Relaxed point defects in ZrHf3Si2 (Cmmm)

Each is one defect in a periodic cell, named by the atoms that it adds and removes. Nearby atoms may have rearranged, and its site needn't be the most stable one. Unless it was free, the lattice is the bulk crystal's, which may come from another functional.

One Hf vacancy (Hf23Si16Zr8, net moment 1.4 μB), relaxed in r2SCAN:
47
Lattice="0 0 10.4023 9.2782 0 -5.2012 0 9.321 5.2012" pbc="T T T"
Hf 6.094 0.001 -2.601
Si 6.989 2.314 -1.312
Hf 4.639 1.457 0
Zr 6.091 4.657 -0.002
Si 2.289 2.314 1.312
Si 6.946 2.336 1.307
Si 6.973 6.999 1.311
Hf 3.184 0.001 2.601
Hf 6.096 0.01 2.601
Hf 4.612 3.174 2.601
Hf 1.472 4.681 2.601
Hf 7.823 4.66 2.601
Hf 4.642 6.135 2.601
Si 2.289 2.314 3.889
Si 6.946 2.336 3.894
Si 2.321 6.997 3.9
Si 6.973 6.999 3.89
Hf 4.639 1.457 5.201
Hf 0 3.181 5.202
Zr 3.187 4.657 5.199
Zr 6.091 4.657 5.203
Hf 0 6.114 5.201
Hf 4.639 7.851 5.201
Zr 1.458 9.316 5.17
Zr 7.821 9.316 5.233
Si 2.333 2.336 6.509
Si 6.989 2.314 6.513
Si 2.305 6.999 6.513
Si 6.957 6.997 6.502
Hf 3.182 0.01 7.802
Hf 0 1.471 7.802
Hf 4.666 3.174 7.802
Hf 1.455 4.66 7.802
Hf 7.806 4.681 7.802
Hf 4.636 6.135 7.802
Hf 0 7.919 7.802
Si 2.333 2.336 9.095
Si 2.305 6.999 9.091
Si 6.957 6.997 9.102
Hf 0 3.181 10.402
Zr 3.187 4.657 10.404
Hf 0 6.114 10.403
Hf 4.639 7.851 10.402
Zr 1.458 9.316 10.434
Zr 7.821 9.316 10.371
Si 2.321 6.997 11.703
Hf 0 7.843 13.003

One Zr vacancy (Hf24Si16Zr7, net moment 1.6 μB), relaxed in r2SCAN:
47
Lattice="0 0 10.4023 9.2782 0 -5.2012 0 9.321 5.2012" pbc="T T T"
Hf 6.089 0 -2.604
Hf 9.275 1.495 -2.566
Si 6.96 2.332 -1.307
Zr 7.817 0 0
Hf 4.654 1.474 0
Zr 6.088 4.666 0
Si 2.295 2.291 1.29
Si 6.96 2.332 1.307
Si 6.97 7.01 1.293
Hf 3.158 0 2.592
Hf 6.089 0 2.604
Hf 9.275 1.495 2.566
Hf 4.632 3.183 2.599
Hf 1.452 4.66 2.601
Hf 7.812 4.66 2.601
Hf 4.632 6.138 2.602
Hf 9.275 7.826 2.635
Si 2.324 2.342 3.901
Si 6.97 2.31 3.908
Si 2.295 7.03 3.911
Si 6.96 6.989 3.894
Zr 1.453 0 5.201
Zr 7.963 0 5.201
Hf 4.638 1.46 5.201
Hf 0.007 3.198 5.201
Zr 3.174 4.689 5.201
Zr 6.088 4.655 5.201
Hf 0 6.113 5.201
Hf 4.654 7.847 5.201
Si 2.324 2.342 6.501
Si 6.97 2.31 6.494
Si 2.295 7.03 6.491
Si 6.96 6.989 6.509
Hf 3.158 0 7.81
Hf 4.632 3.183 7.803
Hf 1.452 4.66 7.802
Hf 7.812 4.66 7.802
Hf 4.632 6.138 7.8
Hf 9.275 7.826 7.767
Si 2.295 2.291 9.112
Si 2.324 6.978 9.102
Si 6.97 7.01 9.109
Hf 0 3.208 10.402
Zr 3.174 4.632 10.402
Hf 0.007 6.123 10.402
Hf 4.638 7.861 10.402
Si 2.324 6.978 11.703

One Si vacancy (Hf24Si15Zr8), relaxed in r2SCAN:
47
Lattice="0 0 10.4023 9.2782 0 -5.2012 0 9.321 5.2012" pbc="T T T"
Hf 6.097 0.003 -2.599
Si 6.96 2.329 -1.308
Zr 1.475 0.029 -0.018
Zr 7.825 0.003 -0.003
Hf 4.628 1.472 -0.031
Hf 9.276 3.204 -0.005
Zr 6.066 4.655 -0.002
Si 6.948 2.33 1.303
Si 6.959 6.991 1.304
Hf 3.171 0.01 2.631
Hf 6.075 0.004 2.602
Hf 0.023 1.497 2.618
Hf 9.277 1.47 2.599
Hf 4.616 3.164 2.618
Hf 1.468 4.65 2.631
Hf 7.821 4.658 2.603
Hf 4.634 6.113 2.601
Si 2.32 2.33 3.929
Si 6.957 2.331 3.893
Si 2.319 6.996 3.9
Si 6.959 6.991 3.895
Zr 7.851 0.005 5.2
Hf 4.641 1.457 5.196
Zr 3.193 4.664 5.198
Zr 6.092 4.658 5.198
Hf 0.003 6.125 5.198
Hf 4.637 7.875 5.197
Si 2.32 2.33 6.5
Si 6.97 2.331 6.504
Si 2.32 7.004 6.505
Si 6.959 6.991 6.505
Hf 4.64 3.191 7.8
Hf 1.45 4.663 7.802
Hf 7.842 4.657 7.803
Hf 4.635 6.135 7.807
Hf 0.005 7.868 7.802
Si 2.32 2.33 9.056
Si 2.32 6.986 9.101
Si 6.959 6.991 9.098
Hf 0.011 3.189 10.372
Zr 3.164 4.631 10.385
Hf 0.002 6.106 10.398
Hf 4.637 7.857 10.399
Zr 1.446 9.317 10.399
Si 2.319 6.977 11.706
Hf 0.004 7.846 13.008
Hf 3.189 9.319 13.003
